Relaxed surfaces of ZnGeO3 (R-3)

Miller indices refer to the conventional cell with roughly a = 5.0 Å, c = 14.1 Å. A slab's termination, or an adsorbate's site, needn't be the most stable one. Unless it was free, the lattice is the bulk crystal's, which may come from another functional.

A (01-12) slab with H added as an adsorbate (4 Ge, 1 H, 12 O and 4 Zn atoms, net moment 1 μB), relaxed in r2SCAN with the first 10 atoms held:
21
Lattice="4.9662 0 0 0 5.435 0 0 0 20.0232" pbc="T T F"
O 4.423 3.04 5.776
O 3.447 0.432 5.992
Zn 2.723 3.861 6.172
Ge 4.917 1.454 6.425
O 1.031 5.4 6.755
O 1.61 2.352 6.9
Ge 2.515 0.864 7.592
Zn 0.047 3.927 7.653
O 4.129 1.709 8.079
O 3.159 4.562 8.205
O 1.807 0.873 9.298
O 0.827 3.717 9.61
Zn 0.059 1.709 9.799
Ge 2.479 4.549 9.939
O 3.996 0.209 10.647
O 3.455 3.121 10.639
Zn 2.493 1.511 11.243
Ge 0.041 4.207 11.381
O 1.695 5.05 11.572
O 0.82 2.336 11.866
H 0.385 1.892 12.602

A (01-12) slab (4 Ge, 12 O and 4 Zn atoms), relaxed in r2SCAN with the first 10 atoms held:
20
Lattice="4.9662 0 0 0 5.435 0 0 0 20.0232" pbc="T T F"
O 4.423 3.04 5.776
O 3.447 0.432 5.992
Zn 2.723 3.861 6.172
Ge 4.917 1.454 6.425
O 1.031 5.4 6.755
O 1.61 2.352 6.9
Ge 2.515 0.864 7.592
Zn 0.047 3.927 7.653
O 4.129 1.709 8.079
O 3.159 4.562 8.205
O 1.807 0.874 9.318
O 0.837 3.729 9.445
Zn 4.919 1.512 9.872
Ge 2.453 4.573 9.932
O 3.357 3.085 10.624
O 3.935 0.039 10.77
Ge 0.051 3.985 11.101
Zn 2.242 1.576 11.353
O 1.521 5.005 11.532
O 0.544 2.396 11.748

A (01-12) slab (4 Ge, 12 O and 4 Zn atoms), relaxed in HSE06+D4 with the first 10 atoms held:
20
Lattice="4.9662 0 0 0 5.435 0 0 0 20.0232" pbc="T T F"
O 4.423 3.04 5.776
O 3.447 0.432 5.992
Zn 2.723 3.861 6.172
Ge 4.917 1.454 6.425
O 1.031 5.4 6.755
O 1.61 2.352 6.9
Ge 2.515 0.864 7.592
Zn 0.047 3.927 7.653
O 4.129 1.709 8.079
O 3.159 4.562 8.205
O 1.813 0.865 9.307
O 0.85 3.725 9.43
Zn 4.924 1.502 9.857
Ge 2.456 4.569 9.918
O 3.362 3.091 10.604
O 3.941 0.024 10.747
Ge 0.054 3.982 11.065
Zn 2.247 1.579 11.331
O 1.516 5.002 11.501
O 0.547 2.405 11.718

A (01-12) slab with H added as an adsorbate (4 Ge, 1 H, 12 O and 4 Zn atoms, net moment 1 μB), relaxed in HSE06+D4 with the first 10 atoms held:
21
Lattice="4.9662 0 0 0 5.435 0 0 0 20.0232" pbc="T T F"
O 4.423 3.04 5.776
O 3.447 0.432 5.992
Zn 2.723 3.861 6.172
Ge 4.917 1.454 6.425
O 1.031 5.4 6.755
O 1.61 2.352 6.9
Ge 2.515 0.864 7.592
Zn 0.047 3.927 7.653
O 4.129 1.709 8.079
O 3.159 4.562 8.205
O 1.808 0.866 9.285
O 0.835 3.718 9.594
Zn 0.064 1.706 9.79
Ge 2.48 4.549 9.925
O 3.993 0.202 10.628
O 3.458 3.128 10.618
Zn 2.499 1.513 11.218
Ge 0.043 4.205 11.342
O 1.688 5.047 11.543
O 0.818 2.329 11.832
H 0.387 1.883 12.563
